Relaxed structures from a DFT study of the reaction O-Hf(NEtMe)3* + H2O → O-Hf(NEtMe)2(OH)* + HNEtMe (co-reactant's ligand exchange; following O-H* + Hf(NEtMe)4 → O-Hf(NEtMe)3* + HNEtMe; the grafted Hf is bonded to one O and two OH of the surface) on hydroxylated α-Al2O3(0001), with 15.3 bridging OH per nm²

They can include metastable forms and reference structures, such as a clean host or a free molecule. Learned potentials proposed many of the starting structures, and made any amorphous part.

A slab (Al49C9H44HfN3O84), relaxed in r2SCAN+rVV10 with the first 35 atoms held:
190
Lattice="12.5758 0 0 -6.2879 10.891 0 0 0 25" pbc="T T F"
Al 0.001 0 6
Al 8.085 1.556 6
Al 3.594 3.112 6
Al -0.897 4.668 6
Al 7.187 6.224 6
Al 2.696 7.78 6
Al -1.796 9.335 6
O 11.002 0.59 6.137
O 1.299 1.069 6.137
O 3.871 1.453 6.137
O 6.511 2.146 6.137
O 9.383 2.625 6.137
O -0.621 3.009 6.137
O 2.019 3.702 6.137
O 4.892 4.181 6.137
O 7.464 4.565 6.137
O -2.472 5.258 6.137
O 0.401 5.737 6.137
O 2.972 6.121 6.137
O 5.612 6.814 6.137
O -4.091 7.293 6.137
O -1.519 7.677 6.137
O 1.121 8.369 6.137
O 3.994 8.848 6.137
O 6.565 9.233 6.137
O -3.37 9.925 6.137
O -0.498 10.404 6.137
O 2.074 10.788 6.137
Al 5.39 1.038 7.002
Al 0.899 2.594 7.002
Al 8.984 4.149 7.002
Al 4.492 5.705 7.002
Al 0.001 7.261 7.002
Al -4.49 8.817 7.002
Al 3.594 10.373 7.002
Al 2.694 0.518 7.282
Al 10.779 2.073 7.282
Al 6.291 3.63 7.279
Al 1.797 5.191 7.281
Al -2.694 6.744 7.28
Al 5.39 8.298 7.281
Al 0.899 9.854 7.281
O 4.269 0.072 8.282
O 6.786 0.56 8.276
O 9.598 0.932 8.277
O -0.215 1.623 8.284
O 2.295 2.12 8.288
O 5.104 2.49 8.284
O 7.872 3.173 8.279
O 10.388 3.666 8.282
O 0.615 4.044 8.285
O 3.377 4.73 8.279
O 5.892 5.222 8.276
O 8.705 5.598 8.276
O -1.115 6.29 8.278
O 1.398 6.783 8.278
O 4.21 7.155 8.276
O 6.973 7.842 8.278
O -3.094 8.341 8.274
O -0.287 8.716 8.275
O 2.479 9.401 8.279
O 4.992 9.892 8.276
O -4.778 10.27 8.28
Al 3.595 3.117 9.147
Al 7.194 6.218 9.147
Al -1.8 9.336 9.15
Al 8.087 1.549 9.151
Al -0.899 4.671 9.151
Al 2.698 7.783 9.165
Al 6.284 10.888 9.151
Al 5.383 1.041 9.613
Al 0.899 2.593 9.612
Al 8.988 4.142 9.612
Al 4.501 5.712 9.602
Al -0.007 7.274 9.608
Al -4.498 8.812 9.612
Al 3.587 10.359 9.616
O 2.979 6.338 10.44
O -1.53 7.904 10.45
O 8.357 0.119 10.462
O 11.182 0.469 10.464
O 1.104 0.963 10.475
O 3.849 1.687 10.474
O 6.695 2.034 10.464
O 9.204 2.515 10.47
O -0.6 3.224 10.495
O 2.195 3.617 10.496
O 4.7 4.078 10.473
O 7.472 4.781 10.453
O -2.278 5.132 10.468
O 0.206 5.63 10.456
O 5.81 6.695 10.454
O 8.31 7.182 10.462
O 1.303 8.257 10.46
O 3.799 8.732 10.47
O 6.556 9.442 10.464
O -3.196 9.815 10.466
O -0.695 10.306 10.46
Al 1.792 5.265 11.336
Al 2.678 0.514 11.386
Al 10.784 2.06 11.394
Al 6.303 3.627 11.381
Al -2.677 6.737 11.386
Al 5.375 8.267 11.405
Al 0.896 9.85 11.383
Al 8.065 1.569 11.727
Al 3.587 3.136 11.712
Al -0.899 4.677 11.729
Al 7.185 6.241 11.711
Al -1.829 9.366 11.72
Al 6.241 10.851 11.719
Al 2.644 7.772 11.772
O 4.223 7.296 12.532
O -0.284 8.889 12.527
O 4.037 0.009 12.618
O 6.929 0.447 12.603
O 9.605 1.098 12.568
O -0.452 1.464 12.647
O 2.363 2.078 12.606
O 5.109 2.644 12.56
O 7.661 3.092 12.627
O -2.002 3.541 12.62
O 6.049 5.105 12.566
H 3.982 5.281 12.617
O 8.722 5.758 12.565
O -1.297 6.206 12.6
O 1.599 6.614 12.636
H -0.539 6.816 12.647
O 6.772 7.748 12.626
O -2.935 8.219 12.615
O 2.26 9.322 12.632
O 5.112 9.744 12.596
H 3.028 9.918 12.643
O -4.773 10.448 12.562
H 4.793 0.62 12.651
H 0.399 1.908 12.715
H 8.404 3.718 12.66
O 0.683 4.327 12.686
O 3.228 4.658 12.684
H 7.523 8.362 12.653
H 1.057 3.434 12.756
H 7.293 0.151 13.441
H 6.395 4.852 13.424
H -2.538 7.932 13.442
H 9.775 1.319 13.483
H 2.643 1.874 13.505
H 5.315 2.817 13.478
H -1.641 3.261 13.464
H 8.882 6.012 13.474
H 4.303 7.306 13.491
H -0.115 9.047 13.455
H 5.396 9.462 13.467
H -4.573 10.583 13.487
Hf 1.817 5.506 14.384
H 4.826 4.689 14.672
H 1.091 8.39 14.74
H 0.405 1.888 15.022
H -0.45 3.442 14.988
H 3.632 8.97 14.978
H -2.007 5.38 15.129
H 5.665 6.185 15.08
H -0.654 8.338 15.124
N 1.611 3.626 15.301
C 4.829 5.528 15.368
N 3.541 6.194 15.352
C 0.347 7.991 15.437
C 0.374 2.9 15.462
H 3.652 3.221 15.535
N 0.447 6.552 15.517
H 5.228 8.376 15.493
H -2.312 6.971 15.836
C 4.2 8.564 15.82
H 2.598 1.858 15.876
C 2.696 2.955 15.997
C -1.926 5.969 16.045
C 3.541 7.281 16.33
H 5.058 5.132 16.37
H 0.533 8.463 16.417
H 0.087 2.775 16.518
C -0.467 6.016 16.511
H 2.515 7.5 16.625
H 4.241 9.325 16.604
H -0.146 5.009 16.778
H -2.565 5.528 16.814
H 4.061 6.948 17.243
H -0.405 6.616 17.434
C 2.774 3.282 17.487
H 2.942 4.354 17.613
H 3.587 2.738 17.974
H 1.845 3.023 17.997

A slab (Al49C6H37HfN2O85), relaxed in r2SCAN+rVV10 with the first 35 atoms held:
180
Lattice="12.5758 0 0 -6.2879 10.891 0 0 0 25" pbc="T T F"
Al 0.001 0 6
Al 8.085 1.556 6
Al 3.594 3.112 6
Al -0.897 4.668 6
Al 7.187 6.224 6
Al 2.696 7.78 6
Al -1.796 9.335 6
O 11.002 0.59 6.137
O 1.299 1.069 6.137
O 3.871 1.453 6.137
O 6.511 2.146 6.137
O 9.383 2.625 6.137
O -0.621 3.009 6.137
O 2.019 3.702 6.137
O 4.892 4.181 6.137
O 7.464 4.565 6.137
O -2.472 5.258 6.137
O 0.401 5.737 6.137
O 2.972 6.121 6.137
O 5.612 6.814 6.137
O -4.091 7.293 6.137
O -1.519 7.677 6.137
O 1.121 8.369 6.137
O 3.994 8.848 6.137
O 6.565 9.233 6.137
O -3.37 9.925 6.137
O -0.498 10.404 6.137
O 2.074 10.789 6.137
Al 5.391 1.038 7.002
Al 0.899 2.594 7.002
Al 8.984 4.149 7.002
Al 4.492 5.705 7.002
Al 0.001 7.261 7.002
Al -4.491 8.817 7.002
Al 3.594 10.373 7.002
Al 2.694 0.516 7.281
Al 10.779 2.073 7.282
Al 6.291 3.63 7.28
Al 1.796 5.191 7.277
Al -2.695 6.744 7.28
Al 5.391 8.298 7.282
Al 0.9 9.854 7.282
O 4.271 0.07 8.284
O 6.786 0.559 8.278
O 9.599 0.932 8.28
O -0.216 1.621 8.286
O 2.295 2.115 8.281
O 5.104 2.487 8.282
O 7.871 3.174 8.282
O 10.386 3.666 8.282
O 0.613 4.043 8.28
O 3.38 4.731 8.27
O 5.895 5.223 8.276
O 8.704 5.597 8.279
O -1.117 6.29 8.278
O 1.398 6.786 8.275
O 4.212 7.157 8.272
O 6.974 7.843 8.279
O -3.094 8.341 8.276
O -0.287 8.716 8.278
O 2.478 9.402 8.28
O 4.992 9.893 8.28
O -4.778 10.269 8.282
Al 3.593 3.117 9.135
Al -0.9 4.67 9.147
Al 8.087 1.549 9.155
Al 7.195 6.221 9.151
Al 2.701 7.785 9.16
Al -1.802 9.336 9.154
Al 6.286 10.886 9.158
Al 5.383 1.038 9.615
Al 0.897 2.585 9.606
Al 8.986 4.142 9.616
Al 4.508 5.711 9.596
Al -0.007 7.278 9.605
Al -4.497 8.813 9.616
Al 3.589 10.363 9.621
O 0.209 5.632 10.447
O 2.977 6.343 10.418
O 8.358 0.121 10.466
O 11.183 0.472 10.474
O 1.102 0.963 10.481
O 3.846 1.679 10.473
O 6.693 2.034 10.468
O 9.204 2.518 10.476
O -0.599 3.222 10.493
O 2.2 3.615 10.457
O 4.706 4.074 10.459
O 7.468 4.782 10.464
O -2.276 5.13 10.47
O 5.812 6.695 10.454
O 8.311 7.18 10.464
O -1.526 7.904 10.457
O 1.3 8.256 10.468
O 3.798 8.734 10.47
O 6.557 9.443 10.471
O -3.196 9.815 10.472
O -0.692 10.304 10.467
Al 1.806 5.257 11.289
Al 2.675 0.513 11.408
Al 10.786 2.063 11.404
Al 6.297 3.626 11.389
Al -2.679 6.734 11.388
Al 5.376 8.268 11.412
Al 0.897 9.852 11.391
Al 8.063 1.575 11.73
Al 3.587 3.119 11.687
Al -0.888 4.678 11.723
Al 7.179 6.239 11.718
Al -1.827 9.366 11.726
Al 6.242 10.855 11.731
Al 2.649 7.777 11.766
O 4.219 7.317 12.517
O 4.038 0.004 12.623
O 6.931 0.447 12.609
O 9.601 1.108 12.575
O 2.349 2.095 12.586
O 5.102 2.646 12.558
O 7.654 3.098 12.631
H 1.081 3.393 12.627
O -1.98 3.545 12.632
O 0.711 4.296 12.643
O 3.236 4.663 12.604
O 6.023 5.115 12.583
H 4.017 5.252 12.56
O 8.718 5.754 12.569
O -1.291 6.204 12.596
O 1.609 6.601 12.633
H -0.548 6.831 12.641
O 6.774 7.748 12.63
O -2.938 8.215 12.612
O -0.285 8.884 12.557
O 2.252 9.316 12.639
O 5.109 9.746 12.6
O -4.775 10.449 12.578
H 4.783 0.626 12.667
O -0.458 1.458 12.679
H 8.392 3.729 12.667
H 7.525 8.363 12.658
H 3.03 9.9 12.665
H 0.388 1.903 12.787
H 7.313 0.157 13.441
H -2.553 7.942 13.449
H 9.772 1.337 13.488
H 2.505 2.106 13.544
H 5.261 2.847 13.479
H -1.599 3.268 13.469
H 6.338 4.867 13.454
H 8.868 6.015 13.478
H 4.272 7.095 13.46
H -0.123 9.101 13.474
H 5.393 9.434 13.462
H -4.58 10.645 13.494
Hf 1.857 5.449 14.291
H -2.102 5.073 14.787
O 2.061 3.526 14.951
H 4.686 4.552 15.124
H -1.002 7.724 15.093
H 0.723 8.118 15.091
H 2.861 8.278 15.125
N 3.56 6.315 15.152
H 5.652 6.03 15.345
N 0.322 6.104 15.496
C 4.699 5.536 15.601
C -0.038 7.499 15.578
H 4.55 8.124 15.565
C 3.555 7.662 15.709
H 2.171 3.378 15.893
C -2.023 5.282 15.856
H -2.486 6.253 16.049
H -0.186 4.232 16.227
C -0.555 5.261 16.291
H -2.595 4.534 16.412
H -0.117 7.841 16.623
H 4.707 5.365 16.687
C 3.185 7.737 17.188
H -0.498 5.554 17.354
H 2.211 7.271 17.35
H 3.137 8.775 17.525
H 3.917 7.22 17.812

A slab (Al49C6H37HfN2O85), relaxed in r2SCAN+rVV10 with the first 35 atoms held:
180
Lattice="12.5758 0 0 -6.2879 10.891 0 0 0 25" pbc="T T F"
Al 0.001 0 6
Al 8.085 1.556 6
Al 3.594 3.112 6
Al -0.897 4.668 6
Al 7.187 6.224 6
Al 2.696 7.78 6
Al -1.796 9.335 6
O 11.002 0.59 6.137
O 1.299 1.069 6.137
O 3.871 1.453 6.137
O 6.511 2.146 6.137
O 9.383 2.625 6.137
O -0.621 3.009 6.137
O 2.019 3.702 6.137
O 4.892 4.181 6.137
O 7.464 4.565 6.137
O -2.472 5.258 6.137
O 0.401 5.737 6.137
O 2.972 6.121 6.137
O 5.612 6.814 6.137
O -4.091 7.293 6.137
O -1.519 7.677 6.137
O 1.121 8.369 6.137
O 3.994 8.848 6.137
O 6.565 9.233 6.137
O -3.37 9.925 6.137
O -0.498 10.404 6.137
O 2.074 10.789 6.137
Al 5.391 1.038 7.002
Al 0.899 2.594 7.002
Al 8.984 4.149 7.002
Al 4.492 5.705 7.002
Al 0.001 7.261 7.002
Al -4.491 8.817 7.002
Al 3.594 10.373 7.002
Al 2.695 0.517 7.281
Al 10.779 2.073 7.282
Al 6.291 3.63 7.279
Al 1.797 5.191 7.279
Al -2.694 6.744 7.281
Al 5.39 8.298 7.281
Al 0.9 9.854 7.281
O 4.271 0.07 8.283
O 6.786 0.56 8.278
O 9.598 0.933 8.279
O -0.216 1.622 8.285
O 2.295 2.117 8.284
O 5.105 2.489 8.281
O 7.871 3.174 8.282
O 10.387 3.666 8.283
O 0.614 4.043 8.283
O 3.378 4.729 8.274
O 5.894 5.222 8.276
O 8.704 5.596 8.28
O -1.116 6.29 8.279
O 1.398 6.784 8.276
O 4.212 7.156 8.272
O 6.974 7.843 8.279
O -3.094 8.34 8.276
O -0.287 8.716 8.276
O 2.478 9.402 8.278
O 4.992 9.893 8.277
O -4.778 10.27 8.28
Al 3.597 3.116 9.137
Al -0.9 4.67 9.15
Al 8.088 1.551 9.154
Al 7.194 6.22 9.152
Al 2.7 7.785 9.161
Al -1.799 9.335 9.152
Al 6.284 10.886 9.153
Al 5.386 1.039 9.613
Al 0.896 2.589 9.607
Al 8.985 4.144 9.617
Al 4.506 5.712 9.598
Al -0.006 7.276 9.608
Al -4.498 8.81 9.613
Al 3.587 10.363 9.618
O 2.98 6.342 10.421
O 8.357 0.122 10.463
O 11.182 0.471 10.469
O 1.102 0.963 10.475
O 3.85 1.684 10.468
O 6.692 2.035 10.469
O 9.203 2.518 10.475
O -0.598 3.223 10.499
O 2.194 3.614 10.481
O 4.704 4.076 10.464
O 7.467 4.782 10.467
O -2.277 5.13 10.472
O 0.207 5.626 10.452
O 5.812 6.695 10.453
O 8.31 7.18 10.465
O -1.527 7.903 10.455
O 1.303 8.259 10.459
O 3.798 8.736 10.467
O 6.556 9.444 10.465
O -3.195 9.813 10.467
O -0.694 10.304 10.465
Al 1.805 5.265 11.304
Al 2.678 0.511 11.382
Al 10.784 2.061 11.401
Al 6.298 3.626 11.397
Al -2.679 6.735 11.389
Al 5.374 8.267 11.408
Al 0.898 9.851 11.388
Al 8.062 1.573 11.729
Al 3.587 3.131 11.693
Al -0.892 4.677 11.728
Al 7.178 6.239 11.721
Al -1.827 9.366 11.726
Al 6.24 10.852 11.723
Al 2.65 7.778 11.767
O 4.221 7.314 12.52
O -0.284 8.886 12.544
O 4.036 0.011 12.618
O 6.926 0.447 12.604
O 9.602 1.105 12.572
O 2.36 2.08 12.589
O 5.097 2.647 12.566
O 7.655 3.095 12.631
O -1.993 3.546 12.629
O 3.233 4.667 12.632
O 6.022 5.116 12.585
H 4.012 5.261 12.591
O 8.719 5.756 12.57
O -1.292 6.205 12.601
O 1.592 6.607 12.608
H -0.542 6.826 12.637
O 6.774 7.752 12.624
O -2.934 8.218 12.616
H 7.528 8.364 12.647
O 2.253 9.319 12.634
O 5.112 9.747 12.601
O -4.771 10.449 12.562
H 4.792 0.622 12.656
O -0.454 1.462 12.662
H 0.398 1.903 12.739
H 1.08 3.417 12.716
H 8.392 3.727 12.666
O 0.693 4.311 12.694
H 3.027 9.906 12.662
H 7.289 0.156 13.444
H -2.542 7.934 13.446
H 9.768 1.331 13.487
H 2.658 1.883 13.483
H 5.254 2.863 13.485
H -1.629 3.27 13.473
H 6.311 4.891 13.472
H 8.877 6.009 13.48
H 4.303 7.195 13.478
H -0.104 9.05 13.469
H 5.41 9.436 13.458
H -4.571 10.595 13.485
Hf 1.845 5.496 14.317
H 1.136 8.297 14.861
H -0.044 3.032 15.022
H -1.947 5.262 15.045
O 3.557 6.319 14.973
H 1.093 1.681 15.06
H -0.608 8.228 15.216
H 3.419 2.096 15.333
N 1.952 3.62 15.263
H 4.022 3.761 15.343
C 0.883 2.681 15.487
C 0.386 7.867 15.536
N 0.489 6.424 15.552
C 3.228 3.116 15.735
H 3.587 6.753 15.827
H -2.282 6.794 15.856
C -1.886 5.785 16.003
C -0.436 5.817 16.491
H 0.56 8.292 16.538
H 0.658 2.517 16.552
H -0.106 4.795 16.692
H -2.53 5.283 16.729
C 3.366 3.052 17.256
H 4.356 2.687 17.542
H -0.394 6.351 17.456
H 2.626 2.384 17.699
H 3.226 4.047 17.682

A slab (Al49C6H37HfN2O85), relaxed in r2SCAN+rVV10 with the first 35 atoms held:
180
Lattice="12.5758 0 0 -6.2879 10.891 0 0 0 25" pbc="T T F"
Al 0.001 0 6
Al 8.085 1.556 6
Al 3.594 3.112 6
Al -0.897 4.668 6
Al 7.187 6.224 6
Al 2.696 7.78 6
Al -1.796 9.335 6
O 11.002 0.59 6.137
O 1.299 1.069 6.137
O 3.871 1.453 6.137
O 6.511 2.146 6.137
O 9.383 2.625 6.137
O -0.621 3.009 6.137
O 2.019 3.702 6.137
O 4.892 4.181 6.137
O 7.464 4.565 6.137
O -2.472 5.258 6.137
O 0.401 5.737 6.137
O 2.972 6.121 6.137
O 5.612 6.814 6.137
O -4.091 7.293 6.137
O -1.519 7.677 6.137
O 1.121 8.369 6.137
O 3.994 8.848 6.137
O 6.565 9.233 6.137
O -3.37 9.925 6.137
O -0.498 10.404 6.137
O 2.074 10.788 6.137
Al 5.39 1.038 7.002
Al 0.899 2.594 7.002
Al 8.984 4.149 7.002
Al 4.492 5.705 7.002
Al 0.001 7.261 7.002
Al -4.49 8.817 7.002
Al 3.594 10.373 7.002
Al 2.694 0.517 7.282
Al 10.779 2.073 7.282
Al 6.291 3.63 7.28
Al 1.797 5.191 7.279
Al -2.695 6.744 7.28
Al 5.39 8.298 7.283
Al 0.899 9.854 7.282
O 4.27 0.07 8.284
O 6.786 0.559 8.278
O 9.598 0.932 8.28
O -0.216 1.621 8.285
O 2.295 2.116 8.282
O 5.103 2.488 8.282
O 7.871 3.173 8.281
O 10.386 3.666 8.281
O 0.613 4.043 8.279
O 3.379 4.732 8.273
O 5.895 5.224 8.275
O 8.705 5.597 8.277
O -1.117 6.291 8.277
O 1.399 6.786 8.278
O 4.211 7.156 8.275
O 6.974 7.843 8.28
O -3.094 8.341 8.276
O -0.287 8.716 8.278
O 2.478 9.401 8.281
O 4.992 9.893 8.28
O -4.778 10.269 8.282
Al 3.593 3.117 9.139
Al -0.9 4.67 9.145
Al 7.196 6.22 9.149
Al 8.086 1.548 9.153
Al 2.7 7.784 9.165
Al -1.801 9.337 9.154
Al 6.286 10.886 9.157
Al 5.381 1.039 9.616
Al 0.897 2.586 9.607
Al 8.986 4.141 9.614
Al 4.506 5.71 9.598
Al -0.008 7.277 9.605
Al -4.497 8.814 9.616
Al 3.588 10.362 9.62
O 0.207 5.631 10.445
O 2.981 6.343 10.431
O 8.357 0.118 10.465
O 11.183 0.471 10.474
O 1.101 0.962 10.48
O 3.846 1.682 10.474
O 6.694 2.033 10.466
O 9.204 2.516 10.475
O -0.602 3.22 10.491
O 2.201 3.618 10.459
O 4.706 4.075 10.461
O 7.47 4.782 10.459
O -2.278 5.13 10.467
O 5.809 6.695 10.456
O 8.309 7.181 10.464
O -1.527 7.905 10.455
O 1.3 8.253 10.47
O 3.797 8.733 10.473
O 6.557 9.443 10.47
O -3.197 9.817 10.472
O -0.693 10.305 10.466
Al 1.801 5.256 11.298
Al 2.675 0.517 11.411
Al 10.784 2.06 11.404
Al 6.301 3.627 11.387
Al -2.678 6.736 11.387
Al 5.375 8.268 11.405
Al 0.896 9.85 11.39
Al 8.063 1.572 11.728
Al 3.591 3.127 11.695
Al -0.894 4.676 11.718
Al 7.182 6.239 11.717
Al -1.829 9.367 11.724
Al 6.242 10.855 11.728
Al 2.64 7.767 11.776
O 4.219 7.291 12.53
O 4.038 0.005 12.622
O 6.932 0.446 12.607
O 9.599 1.102 12.573
O 2.35 2.098 12.58
O 5.108 2.644 12.555
O 7.658 3.095 12.629
H 1.073 3.38 12.599
O -1.984 3.542 12.63
O 0.702 4.282 12.631
O 3.231 4.666 12.623
O 6.037 5.109 12.575
H 3.986 5.289 12.575
O 8.721 5.755 12.566
O -1.292 6.203 12.592
O 1.6 6.591 12.641
H -0.543 6.823 12.636
O 6.769 7.746 12.63
O -2.938 8.217 12.61
O -0.286 8.887 12.554
O 2.257 9.313 12.641
O 5.11 9.739 12.598
O -4.777 10.45 12.579
H 4.781 0.629 12.666
O -0.468 1.451 12.682
H 8.398 3.723 12.665
H 7.519 8.363 12.661
H 3.029 9.905 12.652
H 0.369 1.901 12.826
H 7.316 0.159 13.439
H 6.354 4.859 13.445
H -2.555 7.943 13.448
H 9.775 1.327 13.486
H 2.465 2.129 13.545
H 5.284 2.828 13.477
H -1.603 3.27 13.469
H 8.878 6.004 13.478
H 4.309 7.294 13.488
H -0.13 9.104 13.472
H 5.405 9.457 13.466
H -4.581 10.648 13.495
Hf 1.799 5.412 14.311
H -2.173 5.03 14.794
O 1.914 3.463 14.93
H 4.646 4.533 14.85
H 3.672 8.935 14.914
H -1.021 7.75 15.047
H 0.719 8.078 14.981
H 5.566 6.013 15.16
N 3.436 6.162 15.362
C 4.684 5.43 15.473
N 0.256 6.098 15.474
C -0.052 7.508 15.513
H 5.198 8.27 15.543
H 2.225 3.335 15.83
C -2.103 5.327 15.842
C 4.163 8.519 15.798
H -2.545 6.321 15.944
H -0.284 4.275 16.294
C -0.642 5.309 16.299
C 3.403 7.286 16.289
H 9.875 4.643 16.449
H 4.865 5.108 16.511
H 2.364 7.566 16.476
H -0.087 7.889 16.546
H 4.193 9.296 16.567
H -0.595 5.657 17.345
H 3.814 6.971 17.262

A slab (Al49C6H37HfN2O85), relaxed in r2SCAN+rVV10 with the first 35 atoms held:
180
Lattice="12.5758 0 0 -6.2879 10.891 0 0 0 25" pbc="T T F"
Al 0.001 0 6
Al 8.085 1.556 6
Al 3.594 3.112 6
Al -0.897 4.668 6
Al 7.187 6.224 6
Al 2.696 7.78 6
Al -1.796 9.335 6
O 11.002 0.59 6.137
O 1.299 1.069 6.137
O 3.871 1.453 6.137
O 6.511 2.146 6.137
O 9.383 2.625 6.137
O -0.621 3.009 6.137
O 2.019 3.702 6.137
O 4.892 4.181 6.137
O 7.464 4.565 6.137
O -2.472 5.258 6.137
O 0.401 5.737 6.137
O 2.972 6.121 6.137
O 5.612 6.814 6.137
O -4.091 7.293 6.137
O -1.519 7.677 6.137
O 1.121 8.369 6.137
O 3.994 8.848 6.137
O 6.565 9.233 6.137
O -3.37 9.925 6.137
O -0.498 10.404 6.137
O 2.074 10.788 6.137
Al 5.39 1.038 7.002
Al 0.899 2.594 7.002
Al 8.984 4.149 7.002
Al 4.492 5.705 7.002
Al 0.001 7.261 7.002
Al -4.49 8.817 7.002
Al 3.594 10.373 7.002
Al 2.694 0.517 7.281
Al 10.779 2.073 7.282
Al 6.291 3.63 7.279
Al 1.797 5.191 7.279
Al -2.694 6.744 7.281
Al 5.39 8.298 7.281
Al 0.899 9.854 7.281
O 4.271 0.07 8.283
O 6.786 0.56 8.278
O 9.598 0.933 8.279
O -0.216 1.623 8.286
O 2.295 2.118 8.284
O 5.105 2.488 8.28
O 7.871 3.174 8.282
O 10.387 3.666 8.283
O 0.613 4.043 8.284
O 3.378 4.729 8.274
O 5.894 5.223 8.276
O 8.704 5.597 8.28
O -1.116 6.29 8.279
O 1.397 6.784 8.277
O 4.212 7.156 8.272
O 6.974 7.843 8.279
O -3.094 8.34 8.275
O -0.287 8.715 8.276
O 2.478 9.402 8.278
O 4.992 9.893 8.277
O -4.778 10.27 8.281
Al 3.597 3.116 9.137
Al 8.088 1.55 9.154
Al -0.901 4.67 9.15
Al 7.194 6.22 9.152
Al 2.7 7.785 9.162
Al -1.8 9.335 9.152
Al 6.284 10.886 9.153
Al 5.386 1.038 9.613
Al 0.895 2.589 9.608
Al 8.985 4.143 9.617
Al 4.506 5.712 9.598
Al -0.006 7.276 9.608
Al -4.499 8.81 9.614
Al 3.587 10.363 9.619
O 2.981 6.342 10.421
O 8.356 0.122 10.463
O 11.182 0.471 10.47
O 1.102 0.962 10.475
O 3.85 1.683 10.467
O 6.692 2.035 10.469
O 9.204 2.518 10.475
O -0.598 3.223 10.5
O 2.194 3.614 10.48
O 4.704 4.075 10.463
O 7.467 4.782 10.467
O -2.277 5.131 10.472
O 0.207 5.626 10.453
O 5.812 6.695 10.453
O 8.31 7.18 10.465
O -1.527 7.903 10.455
O 1.303 8.259 10.46
O 3.799 8.736 10.467
O 6.556 9.444 10.465
O -3.195 9.813 10.467
O -0.694 10.304 10.465
Al 1.806 5.264 11.304
Al 2.678 0.511 11.382
Al 10.784 2.061 11.402
Al 6.298 3.626 11.396
Al -2.679 6.735 11.388
Al 5.373 8.268 11.408
Al 0.898 9.851 11.388
Al 8.062 1.573 11.73
Al 3.588 3.13 11.693
Al -0.891 4.678 11.73
Al 7.178 6.239 11.722
Al -1.827 9.365 11.726
Al 6.241 10.853 11.724
Al 2.65 7.777 11.769
O 4.222 7.315 12.521
O -0.284 8.886 12.544
O 4.037 0.011 12.617
O 6.926 0.448 12.604
O 9.601 1.106 12.573
O 2.361 2.078 12.587
O 5.098 2.647 12.564
O 7.654 3.096 12.631
O -1.994 3.547 12.628
O 3.235 4.665 12.631
O 6.021 5.116 12.584
H 4.016 5.257 12.59
O 8.719 5.756 12.569
O -1.292 6.206 12.602
O 1.595 6.605 12.61
H -0.543 6.826 12.639
O 6.774 7.752 12.624
O -2.935 8.218 12.615
H 7.529 8.363 12.647
O 2.253 9.32 12.633
O 5.113 9.747 12.601
O -4.771 10.45 12.563
H 4.792 0.622 12.656
O -0.455 1.462 12.663
H 0.396 1.903 12.745
H 1.08 3.415 12.712
H 8.392 3.728 12.666
O 0.695 4.309 12.694
H 3.027 9.906 12.662
H 7.29 0.155 13.443
H -2.545 7.934 13.445
H 9.767 1.331 13.488
H 2.659 1.882 13.482
H 5.256 2.859 13.484
H -1.637 3.276 13.476
H 6.307 4.891 13.472
H 8.879 6.005 13.48
H 4.306 7.194 13.478
H -0.105 9.05 13.469
H 5.412 9.436 13.458
H -4.571 10.594 13.487
Hf 1.852 5.489 14.317
H 1.128 8.28 14.858
H -0.024 3.003 15.021
O 3.563 6.312 14.974
H 1.125 1.662 15.072
H -1.947 5.224 15.074
H -0.615 8.201 15.215
H 3.444 2.093 15.321
N 1.967 3.609 15.259
H 4.038 3.762 15.331
C 0.905 2.665 15.49
C 0.381 7.848 15.535
N 0.492 6.406 15.554
C 3.248 3.112 15.725
H 3.599 6.729 15.837
H -2.278 6.762 15.876
C -1.877 5.755 16.026
C -0.422 5.795 16.501
H 0.555 8.276 16.536
H 0.681 2.506 16.556
H -0.086 4.775 16.7
H -2.511 5.257 16.763
C 3.393 3.046 17.245
H 4.387 2.693 17.527
H -0.373 6.33 17.465
H 2.662 2.369 17.689
H 3.241 4.039 17.675
